Relaxed surfaces of VMnCoGa (P-43m)

Miller indices refer to the conventional cell with roughly a = 5.8 Å. A slab's termination, or an adsorbate's site, needn't be the most stable one. Unless it was free, the lattice is the bulk crystal's, which may come from another functional.

A (100) slab (8 Co, 8 Ga, 8 Mn and 8 V atoms, net moment 5.1 μB), relaxed in r2SCAN with the first 16 atoms held:
32
Lattice="5.8144 0 0 0 5.8144 0 0 0 24.7272" pbc="T T F"
Mn 0 0 10.187
Co 2.907 0 10.187
Co 0 2.907 10.187
Co 2.907 2.907 10.187
Ga 1.495 1.495 11.6
V 4.353 1.462 11.633
Ga 4.32 4.32 11.6
V 1.462 4.353 11.633
Mn 0 0 13.094
Mn 2.907 0 13.094
Mn 0 2.907 13.094
Co 2.907 2.907 13.094
V 1.462 1.462 14.556
Ga 4.32 1.495 14.589
Ga 1.495 4.32 14.589
V 4.353 4.353 14.556
Mn 2.907 0 7.021
Mn 0 2.907 7.021
Mn 0 0 7.185
Co 2.907 2.907 7.345
V 1.482 1.482 8.73
V 4.332 4.332 8.73
Ga 4.323 1.491 8.768
Ga 1.491 4.323 8.768
Mn 0 0 16.025
Co 2.907 0 16.033
Co 0 2.907 16.033
Co 2.907 2.907 16.053
V 4.437 1.377 17.419
Ga 1.51 1.51 17.397
Ga 4.304 4.304 17.397
V 1.377 4.437 17.419

A (111) slab (16 Co, 16 Ga, 16 Mn and 16 V atoms, net moment 10.4 μB), relaxed in r2SCAN with the first 24 atoms held:
64
Lattice="8.2228 0 0 4.1114 7.1212 0 0 0 27.1532" pbc="T T F"
Mn 4.111 2.374 11.481
Co 8.223 2.374 11.481
Co 6.167 5.934 11.481
Co 10.279 5.934 11.481
Ga 0 0 12.249
Ga 6.225 3.594 12.344
Ga 10.221 3.594 12.344
Ga 8.223 7.054 12.344
Mn 2.056 1.187 13.159
Mn 6.167 1.187 13.159
Mn 4.111 4.747 13.159
Co 8.223 4.747 13.159
V 4.111 2.374 14.012
V 8.223 2.387 13.994
V 6.178 5.928 13.994
V 10.267 5.928 13.994
Mn 0 0 14.838
Co 4.111 0 14.838
Co 2.056 3.561 14.838
Co 6.167 3.561 14.838
Ga 8.223 4.747 15.606
Ga 2.114 1.22 15.701
Ga 6.109 1.22 15.701
Ga 4.111 4.68 15.701
V 4.111 0.081 7.438
V 2.125 3.52 7.438
V 6.097 3.52 7.438
V 0 0 7.486
Mn 8.223 4.747 8.125
Co 2.058 1.188 8.295
Co 6.164 1.188 8.295
Co 4.111 4.744 8.295
Ga 8.223 2.338 8.891
Ga 4.111 2.374 8.852
Ga 6.136 5.952 8.891
Ga 10.309 5.952 8.891
Co 0 0 9.762
Mn 6.169 3.562 9.785
Mn 10.276 3.562 9.785
Mn 8.223 7.119 9.785
V 2.042 1.179 10.646
V 6.181 1.179 10.646
V 4.111 4.764 10.646
V 8.223 4.747 10.658
Co 4.111 2.374 16.498
Mn 8.223 2.385 16.504
Mn 6.177 5.929 16.504
Mn 10.269 5.929 16.504
V 0 0 17.352
V 4.111 0.019 17.351
V 2.072 3.551 17.351
V 6.151 3.551 17.351
Co 2.021 1.167 18.266
Co 6.202 1.167 18.266
Mn 8.223 4.747 18.282
Co 4.111 4.788 18.266
Ga 4.111 2.374 18.9
Ga 8.223 2.308 19.047
Ga 6.11 5.967 19.047
Ga 10.336 5.967 19.047
Co 0 0 19.721
Mn 4.111 0.033 19.881
Mn 2.084 3.544 19.881
Mn 6.139 3.544 19.881
